Relaxed structures from a DFT study of an adatom of F on free-standing monolayer InSe

They can include metastable forms and reference structures, such as a clean host or a free molecule. Learned potentials proposed many of the starting structures, and made any amorphous part.

A slab (FIn72Se72, net moment 1 μB), relaxed in HSE06:
145
Lattice="24.2335 0 0 -12.1167 20.9868 0 0 0 21" pbc="T T F"
Se 4.038 2.332 6.623
Se 8.077 2.335 6.605
Se 12.116 2.332 6.6
Se 16.156 2.335 6.605
Se 20.196 2.332 6.623
Se 0 2.366 6.624
Se -2.023 5.83 6.625
Se 2.022 5.83 6.625
Se 6.059 5.828 6.605
Se 10.098 5.83 6.597
Se 14.136 5.83 6.598
Se 18.174 5.828 6.605
Se -4.039 9.33 6.599
Se 0 9.326 6.605
Se 4.038 9.329 6.598
Se 8.077 9.327 6.599
Se 12.117 9.327 6.597
Se 16.156 9.328 6.6
Se -6.056 12.825 6.599
Se -2.02 12.825 6.602
Se 2.019 12.825 6.602
Se 6.056 12.825 6.597
Se 10.099 12.825 6.603
Se 14.134 12.825 6.604
Se -8.079 16.321 6.623
Se -4.04 16.324 6.604
Se 0 16.324 6.602
Se 4.04 16.324 6.604
Se 8.079 16.321 6.622
Se 12.116 16.325 6.621
Se -10.068 19.804 6.621
Se -6.057 19.824 6.623
Se -2.018 19.82 6.598
Se 2.017 19.82 6.598
Se 6.057 19.824 6.623
Se 10.068 19.805 6.624
In 0.001 0 7.851
In 4.048 0.004 7.88
In 8.09 0.004 7.861
In 12.116 0 7.854
In 16.143 0.004 7.861
In 20.184 0.005 7.881
In 2.028 3.504 7.882
In 6.064 3.501 7.866
In 10.099 3.501 7.855
In 14.134 3.501 7.855
In 18.17 3.501 7.866
In 22.206 3.505 7.882
In 0 7.002 7.872
In 4.048 7.005 7.862
In 8.081 6.996 7.854
In 12.117 6.996 7.852
In 16.152 6.996 7.855
In 20.185 7.005 7.862
In -6.058 10.494 7.854
In -2.02 10.494 7.858
In 2.02 10.494 7.857
In 6.058 10.494 7.853
In 10.098 10.491 7.853
In 14.135 10.491 7.854
In -4.039 13.991 7.857
In 0 13.992 7.855
In 4.039 13.991 7.856
In 8.075 13.979 7.859
In 12.117 13.985 7.864
In 16.158 13.979 7.861
In -6.053 17.487 7.87
In -2.019 17.49 7.857
In 2.018 17.49 7.856
In 6.053 17.486 7.87
In 10.095 17.479 7.879
In 14.138 17.479 7.879
In 4.049 0.028 10.676
In 8.091 0.002 10.658
In 12.116 -0.001 10.653
In 16.142 0.002 10.658
In 20.184 0.028 10.677
In 2.049 3.494 10.678
In 6.071 3.505 10.667
In 10.1 3.501 10.654
In 14.132 3.501 10.654
In 18.162 3.506 10.667
In 22.185 3.493 10.678
In -4.047 7.007 10.659
In 0 6.998 10.669
In 4.047 7.008 10.659
In 8.082 6.998 10.654
In 12.116 6.996 10.651
In 16.151 6.998 10.654
In -6.057 10.495 10.654
In -2.02 10.494 10.657
In 2.019 10.495 10.657
In 6.057 10.494 10.652
In 10.098 10.489 10.653
In 14.136 10.489 10.653
In -8.072 13.979 10.658
In -4.039 13.991 10.657
In 0 13.992 10.654
In 4.038 13.991 10.656
In 8.072 13.979 10.656
In 12.117 13.976 10.664
In -6.057 17.488 10.667
In -2.019 17.489 10.656
In 2.019 17.489 10.656
In 6.056 17.488 10.667
In 10.116 17.466 10.676
In 14.118 17.466 10.675
Se 4.057 2.342 11.944
Se 8.087 2.333 11.914
Se 12.116 2.331 11.907
Se 16.146 2.334 11.914
Se 20.176 2.343 11.945
Se -2.033 5.844 11.91
Se 2.033 5.844 11.911
Se 6.064 5.838 11.914
Se 10.1 5.832 11.908
Se 14.133 5.832 11.908
Se 18.169 5.838 11.914
Se -4.041 9.335 11.914
Se 0 9.333 11.914
Se 4.041 9.336 11.913
Se 8.077 9.328 11.906
Se 12.116 9.325 11.907
Se 16.156 9.329 11.907
Se -6.053 12.82 11.913
Se -2.018 12.826 11.908
Se 2.018 12.827 11.908
Se 6.053 12.82 11.912
Se 10.094 12.817 11.912
Se 14.139 12.817 11.913
Se -8.073 16.305 11.908
Se -4.035 16.321 11.913
Se 0 16.322 11.908
Se 4.034 16.321 11.913
Se 8.073 16.305 11.908
Se 12.117 16.302 11.942
Se -6.04 19.826 11.908
Se -2.013 19.819 11.913
Se 2.012 19.819 11.913
Se 6.04 19.826 11.908
Se 0 2.573 12.076
Se -9.891 19.702 12.07
Se 9.888 19.7 12.074
In -0.002 0.001 12.44
F -12.112 20.982 14.403

A slab (FIn72Se72, net moment 1 μB), relaxed in HSE06:
145
Lattice="24.2335 0 0 -12.1167 20.9868 0 0 0 21" pbc="T T F"
Se 8.018 16.264 6.619
Se 5.976 19.797 6.616
Se 20.198 2.394 6.688
Se 6.043 12.799 6.745
Se 4.006 16.304 6.728
Se 12.172 16.297 6.694
Se 1.987 19.82 6.743
Se 10.05 19.793 6.715
Se -0.012 2.338 6.787
Se 4.021 2.319 6.835
Se 8.065 2.332 6.791
Se 12.104 2.333 6.768
Se 16.149 2.337 6.753
Se -2.022 5.826 6.804
Se 2.016 5.809 6.816
Se 6.053 5.818 6.79
Se 10.092 5.827 6.777
Se 14.131 5.832 6.765
Se 18.167 5.846 6.756
Se -4.04 9.332 6.77
Se -0.005 9.319 6.778
Se 4.03 9.313 6.774
Se 8.073 9.317 6.768
Se 12.117 9.322 6.765
Se 16.156 9.329 6.77
Se -6.056 12.824 6.772
Se -2.028 12.821 6.776
Se 2.003 12.81 6.759
Se 10.099 12.818 6.756
Se 14.146 12.812 6.76
Se -8.083 16.324 6.811
Se -4.05 16.324 6.782
Se -0.022 16.317 6.76
Se -10.096 19.806 6.794
Se -6.078 19.828 6.821
Se -2.037 19.82 6.776
In 20.099 0.013 7.835
In 10.06 17.402 7.841
In 6.053 17.486 7.914
In 8.074 0.003 8.048
In 12.102 0 8.02
In 10.092 3.497 8.034
In 14.129 3.499 8.013
In 18.181 3.505 7.989
In 22.212 3.482 8.034
In -0.002 6.997 8.05
In 4.039 6.991 8.044
In 8.075 6.991 8.033
In 12.114 6.994 8.025
In 16.15 6.997 8.021
In 20.183 7.003 8.026
In -6.058 10.494 8.027
In -2.022 10.49 8.031
In 2.014 10.486 8.028
In 6.052 10.481 8.019
In 10.094 10.487 8.014
In 14.135 10.488 8.022
In -4.043 13.991 8.034
In -0.006 13.988 8.02
In 4.028 13.978 7.995
In 8.059 13.99 7.975
In 12.126 13.992 7.993
In 16.156 13.977 8.03
In -2.029 17.488 8.031
In 2.003 17.486 7.994
In 14.121 17.495 8.043
In 4.027 20.972 7.972
In 1.987 3.477 8.072
In 6.052 3.494 8.057
In -6.059 17.487 8.056
In -8.111 20.969 8.078
In 12.055 20.952 8.098
In 20.076 0.099 10.622
In 10.124 17.336 10.628
In 6.082 17.503 10.721
In 8.098 0.003 10.844
In 12.129 0.001 10.819
In 10.104 3.5 10.834
In 14.138 3.497 10.811
In 18.179 3.51 10.793
In 22.217 3.466 10.844
In -4.045 7.004 10.821
In 0.003 6.999 10.845
In 4.051 7.012 10.84
In 8.083 7.001 10.833
In 12.119 6.997 10.824
In 16.153 6.996 10.82
In -6.056 10.495 10.826
In -2.017 10.494 10.831
In 2.022 10.498 10.829
In 6.065 10.504 10.818
In 10.097 10.495 10.812
In 14.135 10.491 10.821
In -8.074 13.983 10.826
In -4.037 13.993 10.834
In 0.005 13.994 10.819
In 4.044 13.995 10.792
In 8.078 14.018 10.78
In 12.129 13.988 10.797
In -2.014 17.489 10.831
In 2.026 17.491 10.792
In 4.062 20.973 10.778
In 4.039 0.018 10.88
In 2.035 3.488 10.873
In 6.074 3.507 10.856
In -6.053 17.49 10.852
In 14.109 17.508 10.853
Se 10.4 19.995 10.876
Se 16.17 2.317 12.035
Se 10.091 12.843 12.038
Se 6.072 12.85 12.05
Se 4.077 16.345 12.011
Se 8.099 16.375 12.015
Se 2.049 19.821 12.049
Se 6.115 19.815 12.012
Se 4.057 2.345 12.131
Se 8.094 2.335 12.101
Se 12.129 2.33 12.077
Se 20.181 2.296 12.058
Se -2.034 5.826 12.067
Se 2.036 5.85 12.091
Se 6.068 5.843 12.1
Se 10.104 5.834 12.084
Se 14.139 5.824 12.073
Se 18.172 5.823 12.071
Se -4.04 9.33 12.084
Se 0.003 9.336 12.091
Se 4.049 9.349 12.085
Se 8.082 9.339 12.077
Se 12.113 9.331 12.074
Se 16.155 9.326 12.075
Se -6.056 12.823 12.086
Se -2.012 12.829 12.079
Se 2.033 12.839 12.068
Se 14.129 12.825 12.074
Se -8.088 16.312 12.074
Se -4.028 16.321 12.094
Se 0.02 16.328 12.069
Se 12.078 16.327 12.064
Se -6.032 19.826 12.097
Se -1.995 19.819 12.087
Se 0.011 2.59 12.333
Se -9.869 19.703 12.342
In 12.11 20.985 12.551
F 11.52 20.65 14.384

A slab (FIn72Se72, charge -1), relaxed in r2SCAN+rVV10:
145
Lattice="24.0428 0 0 -12.0214 20.8217 0 0 0 21" pbc="T T F"
Se 3.993 2.304 7.028
Se 8.003 2.314 6.993
Se 12.022 2.316 6.974
Se 16.04 2.314 6.993
Se 20.051 2.304 7.028
Se -1.995 5.765 7.009
Se 1.995 5.765 7.008
Se 6.006 5.773 6.993
Se 10.017 5.783 6.974
Se 14.027 5.783 6.973
Se 18.037 5.772 6.993
Se 0 9.24 6.998
Se -4.005 9.25 6.975
Se 4.004 9.25 6.975
Se 8.016 9.253 6.974
Se 12.022 9.255 6.973
Se 16.026 9.252 6.974
Se -6.013 12.728 6.975
Se -2.005 12.724 6.98
Se 2.004 12.723 6.98
Se 6.012 12.728 6.975
Se 10.025 12.734 6.993
Se 14.018 12.734 6.993
Se -8.026 16.211 7.009
Se -4.02 16.201 6.998
Se 0 16.195 6.98
Se 4.019 16.201 6.998
Se 8.026 16.211 7.009
Se 12.021 16.212 7.028
Se -6.031 19.667 7.009
Se -2.008 19.664 6.975
Se 2.007 19.664 6.975
Se 6.031 19.666 7.009
Se 0 2.171 7.274
Se -10.14 19.736 7.274
Se 10.14 19.736 7.271
In 12.021 -0.001 8.245
In 12.022 6.94 8.247
In -6.01 10.411 8.245
In 6.009 10.411 8.244
In 4.006 0.004 8.34
In 20.037 0.003 8.339
In 2.007 3.467 8.338
In 5.994 3.46 8.286
In 10.014 3.469 8.252
In 14.029 3.468 8.252
In 18.05 3.46 8.285
In 22.036 3.467 8.338
In -4 6.936 8.261
In 0 6.924 8.291
In 3.999 6.936 8.261
In 8.011 6.938 8.252
In 16.032 6.937 8.252
In -2.006 10.408 8.257
In 2.005 10.408 8.257
In 10.018 10.415 8.252
In 14.024 10.415 8.252
In -8.015 13.889 8.261
In -4.011 13.88 8.257
In 0 13.881 8.254
In 4.011 13.88 8.257
In 8.014 13.889 8.261
In 12.021 13.901 8.285
In -6.024 17.359 8.291
In -2.005 17.354 8.257
In 2.005 17.354 8.257
In 6.024 17.358 8.291
In 10.021 17.351 8.338
In 14.021 17.35 8.338
In -4.014 20.817 8.261
In 4.014 20.817 8.261
In -0.002 -0.001 8.971
In 12.022 0 11.028
In 10.016 3.471 11.035
In 14.028 3.471 11.035
In 8.014 6.938 11.035
In 12.022 6.94 11.031
In 16.03 6.938 11.035
In -4.013 6.961 11.044
In 4.014 6.962 11.044
In -6.012 10.41 11.028
In -2.007 10.413 11.042
In 2.006 10.413 11.042
In 6.011 10.41 11.028
In 10.02 10.412 11.035
In 14.023 10.412 11.035
In -8 13.865 11.044
In -4.007 13.877 11.042
In 0 13.881 11.038
In 4.006 13.877 11.042
In 7.999 13.865 11.044
In -2 17.352 11.042
In 2 17.352 11.042
In -3.985 20.817 11.044
In 3.985 20.816 11.044
In -2.02 3.514 11.112
In 2.021 3.514 11.111
In 5.991 3.459 11.072
In 18.053 3.457 11.071
In 0 6.939 11.08
In 12.021 13.906 11.071
In -9.988 17.316 11.111
In 9.988 17.314 11.111
In -6.012 17.351 11.08
In 6.012 17.351 11.08
In -7.967 20.815 11.113
In 7.968 20.814 11.112
In 0 -0.001 12
Se 8.027 2.313 12.318
Se 12.022 2.314 12.305
Se 16.017 2.313 12.317
Se 6.017 5.794 12.317
Se 10.022 5.786 12.309
Se 14.022 5.786 12.309
Se 18.027 5.793 12.317
Se 12.021 9.25 12.309
Se -4.017 9.274 12.319
Se 0 9.276 12.321
Se 4.017 9.274 12.318
Se 8.015 9.254 12.305
Se 16.028 9.253 12.305
Se -5.999 12.706 12.319
Se -2 12.726 12.315
Se 2 12.726 12.315
Se 5.998 12.706 12.319
Se 10.012 12.714 12.317
Se 14.03 12.714 12.317
Se -3.988 16.183 12.321
Se 0 16.19 12.315
Se 3.988 16.183 12.321
Se -1.981 19.663 12.319
Se 1.981 19.663 12.319
Se 4.018 2.32 12.389
Se 20.026 2.319 12.388
Se -2.035 5.855 12.361
Se 2.036 5.855 12.361
Se -7.969 16.131 12.361
Se 7.968 16.131 12.361
Se 12.022 16.184 12.387
Se -5.932 19.656 12.361
Se 5.933 19.656 12.361
Se 0.001 2.616 12.486
Se -9.756 19.514 12.487
Se 9.756 19.513 12.486
F 24.04 0.001 14.027

A slab (FIn72Se72, charge -1), relaxed in HSE06:
145
Lattice="24.2335 0 0 -12.1167 20.9868 0 0 0 21" pbc="T T F"
Se 4.023 2.321 7.024
Se 8.066 2.332 6.985
Se 12.117 2.333 6.967
Se 16.167 2.332 6.986
Se 20.21 2.321 7.025
Se -2.011 5.81 7.001
Se 2.01 5.81 7
Se 6.053 5.819 6.983
Se 10.096 5.828 6.965
Se 14.138 5.828 6.966
Se 18.18 5.818 6.984
Se -4.037 9.324 6.966
Se 0 9.315 6.985
Se 4.037 9.324 6.965
Se 8.08 9.327 6.966
Se 12.117 9.33 6.966
Se 16.153 9.327 6.966
Se -6.062 12.83 6.969
Se -2.021 12.826 6.971
Se 2.021 12.826 6.971
Se 6.061 12.831 6.969
Se 10.104 12.836 6.987
Se 14.129 12.836 6.987
Se -8.091 16.341 7.007
Se -4.051 16.33 6.99
Se 0 16.325 6.973
Se 4.051 16.331 6.991
Se 8.09 16.341 7.008
Se 12.116 16.342 7.029
Se -6.08 19.822 7.006
Se -2.024 19.821 6.97
Se 2.024 19.821 6.97
Se 6.079 19.822 7.007
Se 0 2.19 7.264
Se -10.22 19.891 7.268
Se 10.219 19.891 7.269
In 12.117 -0.002 8.217
In 10.093 3.495 8.222
In 14.14 3.495 8.223
In -4.032 6.99 8.231
In 4.031 6.99 8.23
In 8.073 6.993 8.221
In 12.117 6.996 8.216
In 16.16 6.993 8.221
In -6.058 10.494 8.215
In -2.021 10.49 8.224
In 2.021 10.49 8.224
In 6.057 10.494 8.214
In 10.097 10.499 8.223
In 14.136 10.499 8.223
In -8.079 14 8.236
In -4.043 13.992 8.227
In 0 13.991 8.222
In 4.042 13.992 8.228
In 8.078 14.001 8.236
In -2.022 17.492 8.229
In 2.021 17.492 8.229
In -4.047 20.983 8.234
In 4.047 20.983 8.236
In 4.034 0.001 8.314
In 20.199 0.001 8.315
In -2.018 3.493 8.31
In 2.018 3.493 8.31
In 6.041 3.488 8.255
In 18.192 3.487 8.256
In 0 6.982 8.258
In 12.116 14.012 8.259
In -10.101 17.493 8.316
In -6.071 17.496 8.265
In 6.07 17.496 8.266
In 10.1 17.493 8.317
In 0 0.001 8.957
In 12.116 0 11.015
In 10.095 3.498 11.02
In 14.138 3.498 11.021
In -4.044 7.015 11.028
In 4.044 7.015 11.027
In 8.076 6.993 11.018
In 12.116 6.995 11.015
In 16.156 6.993 11.019
In -6.059 10.493 11.012
In -2.022 10.496 11.023
In 2.022 10.496 11.023
In 6.058 10.493 11.012
In 10.098 10.495 11.021
In 14.135 10.495 11.021
In -8.063 13.976 11.033
In -4.038 13.987 11.026
In 0 13.991 11.021
In 4.037 13.987 11.026
In 8.063 13.976 11.033
In -2.016 17.49 11.027
In 2.015 17.49 11.028
In -4.019 20.982 11.032
In 4.019 20.982 11.033
In -2.034 3.542 11.098
In 2.033 3.542 11.098
In 6.041 3.488 11.054
In 18.192 3.488 11.056
In 0 6.998 11.061
In 12.116 14.011 11.059
In -10.067 17.454 11.104
In -6.056 17.488 11.068
In 6.056 17.487 11.069
In 10.066 17.454 11.105
In -8.033 20.977 11.102
In 8.032 20.977 11.103
In 0 -0.001 12.015
Se 4.052 2.341 12.348
Se 8.09 2.333 12.282
Se 12.116 2.333 12.269
Se 16.143 2.333 12.283
Se 20.181 2.341 12.349
Se 6.064 5.841 12.28
Se 10.1 5.832 12.271
Se 14.133 5.832 12.271
Se 18.169 5.841 12.281
Se -2.049 5.902 12.323
Se 2.048 5.902 12.323
Se -4.047 9.347 12.279
Se 4.047 9.347 12.279
Se 8.077 9.327 12.268
Se 12.116 9.323 12.272
Se 16.156 9.327 12.268
Se 0 9.351 12.282
Se -6.045 12.807 12.282
Se -2.015 12.826 12.277
Se 2.015 12.826 12.277
Se 6.044 12.807 12.282
Se 10.09 12.813 12.284
Se 14.143 12.813 12.284
Se -8.03 16.261 12.329
Se -4.018 16.31 12.287
Se 0 16.318 12.279
Se 4.017 16.31 12.287
Se 8.029 16.261 12.33
Se -5.981 19.811 12.328
Se -1.998 19.818 12.283
Se 1.997 19.818 12.283
Se 5.981 19.811 12.329
Se 12.117 16.306 12.353
Se 0 2.634 12.458
Se -9.835 19.67 12.462
Se 9.835 19.67 12.463
F 0 0.001 14.035

A slab (FIn72Se72, charge -2, net moment 1 μB), relaxed in r2SCAN+rVV10:
145
Lattice="24.0428 0 0 -12.0214 20.8217 0 0 0 21" pbc="T T F"
Se 12.02 2.315 6.947
Se 10.014 5.781 6.946
Se 14.025 5.782 6.946
Se -4.006 9.248 6.948
Se 4.003 9.248 6.948
Se 8.015 9.251 6.947
Se 12.02 9.255 6.946
Se 16.025 9.252 6.947
Se -6.016 12.728 6.948
Se 6.013 12.728 6.948
Se -2.011 19.664 6.948
Se 2.008 19.664 6.948
Se 3.988 2.302 7.007
Se 7.999 2.313 6.967
Se 16.041 2.313 6.967
Se 20.052 2.302 7.007
Se -1.995 5.76 6.986
Se 1.992 5.76 6.986
Se 6.003 5.77 6.967
Se 18.036 5.77 6.967
Se -0.002 9.237 6.972
Se -2.007 12.722 6.954
Se 2.004 12.722 6.954
Se 10.024 12.734 6.967
Se 14.016 12.734 6.967
Se -8.031 16.213 6.986
Se -4.023 16.201 6.972
Se -0.001 16.195 6.953
Se 4.02 16.202 6.972
Se 8.028 16.214 6.987
Se 12.02 16.214 7.008
Se -6.037 19.666 6.986
Se 6.034 19.667 6.987
Se -0.002 2.163 7.256
Se -10.149 19.738 7.256
Se 10.147 19.739 7.257
In 10.012 3.467 8.225
In 14.028 3.467 8.225
In -4.001 6.934 8.235
In 3.998 6.934 8.235
In 8.009 6.936 8.225
In 12.02 6.939 8.219
In 16.031 6.936 8.225
In -6.012 10.41 8.218
In -2.007 10.406 8.231
In 2.004 10.406 8.231
In 6.009 10.41 8.217
In 10.017 10.414 8.226
In 14.023 10.414 8.226
In -8.017 13.889 8.236
In -4.013 13.88 8.231
In -0.001 13.88 8.227
In 4.01 13.88 8.231
In 8.014 13.889 8.236
In -2.007 17.354 8.231
In 2.004 17.354 8.231
In -4.017 20.817 8.235
In -0.001 20.82 8.217
In 4.014 20.817 8.235
In 4 0.001 8.317
In 20.04 0.001 8.317
In 2.002 3.464 8.317
In 5.992 3.459 8.261
In 18.048 3.459 8.261
In 22.038 3.464 8.317
In -0.002 6.924 8.267
In 12.02 13.9 8.262
In -6.026 17.358 8.268
In 6.023 17.358 8.268
In 10.021 17.354 8.318
In 14.019 17.353 8.317
In 0 -0.001 8.972
In 12.02 0 11.004
In 10.014 3.47 11.012
In 14.026 3.47 11.012
In 8.012 6.937 11.012
In 12.02 6.939 11.008
In 16.027 6.937 11.012
In -4.015 6.959 11.021
In 4.012 6.959 11.021
In -2.008 10.412 11.019
In 2.005 10.412 11.019
In 6.01 10.409 11.004
In 10.018 10.411 11.013
In 14.021 10.411 11.013
In 18.029 10.409 11.005
In -8.002 13.864 11.022
In -4.008 13.876 11.019
In -0.001 13.88 11.015
In 4.005 13.876 11.019
In 7.999 13.864 11.022
In -2.002 17.352 11.019
In 1.998 17.352 11.019
In -3.989 20.816 11.021
In 3.985 20.817 11.021
In -2.024 3.511 11.092
In 2.021 3.511 11.092
In 5.988 3.457 11.051
In 18.052 3.457 11.051
In -0.002 6.939 11.059
In 12.02 13.904 11.051
In -9.992 17.313 11.092
In 9.99 17.313 11.093
In -6.013 17.351 11.059
In 6.01 17.351 11.059
In -7.97 20.816 11.092
In 7.968 20.816 11.093
In -0.001 -0.001 12.021
Se 8.024 2.312 12.296
Se 12.02 2.313 12.283
Se 16.016 2.312 12.296
Se 6.015 5.792 12.296
Se 10.02 5.784 12.287
Se 14.02 5.784 12.287
Se 18.025 5.792 12.296
Se -2.037 5.853 12.34
Se 2.034 5.853 12.341
Se 12.02 9.249 12.287
Se -4.019 9.272 12.296
Se -0.001 9.275 12.3
Se 4.016 9.272 12.295
Se 8.013 9.252 12.283
Se 16.026 9.252 12.284
Se -6.001 12.705 12.296
Se -2.002 12.725 12.293
Se 1.999 12.725 12.293
Se 5.998 12.705 12.296
Se 10.011 12.713 12.297
Se 14.029 12.713 12.297
Se -7.971 16.131 12.341
Se 7.968 16.131 12.341
Se -3.99 16.183 12.3
Se -0.002 16.19 12.293
Se 3.987 16.183 12.3
Se -5.936 19.656 12.341
Se -1.984 19.663 12.295
Se 1.981 19.663 12.295
Se 5.933 19.656 12.34
Se 4.016 2.318 12.372
Se 20.024 2.319 12.372
Se 12.02 16.182 12.372
Se -0.002 2.619 12.472
Se -9.755 19.511 12.472
Se 9.752 19.511 12.473
F 0 0.002 14.054

A slab (FIn72Se72, charge -2, net moment 1 μB), relaxed in r2SCAN+rVV10:
145
Lattice="24.0428 0 0 -12.0214 20.8217 0 0 0 21" pbc="T T F"
Se 12.017 2.314 6.936
Se 10.012 5.78 6.935
Se 14.023 5.78 6.935
Se -4.009 9.246 6.937
Se 4.001 9.246 6.937
Se 8.013 9.25 6.936
Se 16.022 9.25 6.936
Se 12.017 9.254 6.935
Se -6.018 12.726 6.936
Se -2.009 12.721 6.942
Se 2.001 12.72 6.942
Se 6.01 12.726 6.937
Se -0.004 16.194 6.942
Se -2.013 19.663 6.936
Se 2.006 19.663 6.937
Se 3.985 2.301 6.993
Se 7.997 2.312 6.955
Se 16.038 2.312 6.955
Se 20.049 2.3 6.993
Se -1.997 5.758 6.974
Se 1.99 5.758 6.974
Se 6.001 5.769 6.955
Se 18.034 5.769 6.955
Se -0.004 9.235 6.96
Se 10.021 12.732 6.955
Se 14.013 12.733 6.955
Se -8.033 16.212 6.974
Se -4.025 16.2 6.96
Se 4.017 16.2 6.96
Se 8.025 16.212 6.975
Se 12.017 16.212 6.993
Se -6.039 19.665 6.974
Se 6.032 19.665 6.974
Se -0.004 2.159 7.245
Se -10.153 19.738 7.244
Se 10.145 19.738 7.246
In 5.988 3.457 8.248
In 10.01 3.466 8.214
In 14.025 3.466 8.214
In 18.046 3.457 8.248
In -4.003 6.932 8.224
In 3.995 6.932 8.224
In 8.007 6.935 8.214
In 12.017 6.938 8.208
In 16.028 6.935 8.214
In -2.01 10.404 8.219
In 2.002 10.404 8.219
In 6.006 10.408 8.207
In 10.015 10.413 8.214
In 14.02 10.413 8.214
In 18.029 10.408 8.206
In -8.019 13.888 8.223
In -4.015 13.878 8.219
In -0.004 13.878 8.215
In 4.007 13.878 8.219
In 8.011 13.888 8.224
In 12.017 13.899 8.248
In -2.01 17.352 8.219
In 2.002 17.352 8.219
In -4.02 20.815 8.223
In -0.004 20.818 8.206
In 4.012 20.815 8.224
In 3.997 0 8.303
In 20.037 0 8.304
In 1.999 3.461 8.304
In 22.036 3.461 8.303
In -0.004 6.922 8.255
In -6.028 17.356 8.255
In 6.02 17.356 8.255
In 10.019 17.352 8.305
In 14.016 17.352 8.302
In 12.019 20.819 8.971
In 12.018 -0.001 10.993
In 5.987 3.456 11.038
In 10.011 3.468 11.001
In 14.024 3.469 11.001
In 18.049 3.456 11.038
In -0.004 6.936 11.047
In 8.01 6.935 11.001
In 12.018 6.938 10.997
In 16.025 6.935 11.001
In -4.018 6.957 11.01
In 4.01 6.957 11.01
In -2.01 10.41 11.007
In 2.003 10.41 11.007
In 6.008 10.407 10.994
In 10.016 10.41 11.001
In 14.019 10.41 11.001
In 18.027 10.407 10.993
In -8.004 13.863 11.009
In -4.01 13.875 11.007
In -0.004 13.878 11.003
In 4.003 13.875 11.007
In 7.997 13.863 11.01
In 12.018 13.902 11.038
In -6.016 17.349 11.046
In 6.008 17.349 11.047
In -2.004 17.35 11.007
In 1.996 17.35 11.007
In -3.99 20.815 11.009
In 3.983 20.815 11.01
In -2.027 3.509 11.079
In 2.019 3.509 11.081
In -9.996 17.311 11.078
In 9.988 17.312 11.081
In -7.972 20.815 11.079
In 7.965 20.815 11.08
In 12.018 20.819 12.035
Se 8.021 2.311 12.285
Se 12.018 2.312 12.272
Se 16.014 2.311 12.285
Se 6.012 5.79 12.285
Se 10.017 5.783 12.276
Se 14.018 5.783 12.276
Se 18.023 5.791 12.285
Se -2.039 5.85 12.328
Se 2.032 5.851 12.328
Se 12.018 9.248 12.276
Se -4.021 9.27 12.284
Se -0.004 9.273 12.288
Se 4.013 9.27 12.284
Se 8.012 9.251 12.272
Se 16.024 9.251 12.272
Se -6.003 12.703 12.284
Se -2.004 12.724 12.281
Se 1.996 12.724 12.281
Se 5.996 12.703 12.284
Se 10.009 12.712 12.285
Se 14.027 12.712 12.285
Se -7.974 16.13 12.328
Se 7.966 16.13 12.329
Se -3.993 16.181 12.287
Se -0.004 16.188 12.281
Se 3.985 16.181 12.288
Se -5.938 19.655 12.328
Se -1.986 19.661 12.284
Se 1.978 19.661 12.284
Se 5.931 19.655 12.329
Se 4.014 2.317 12.359
Se 20.021 2.317 12.359
Se 12.018 16.18 12.359
Se -0.004 2.618 12.463
Se -9.755 19.508 12.462
Se 9.748 19.509 12.463
F 12.017 20.819 14.065
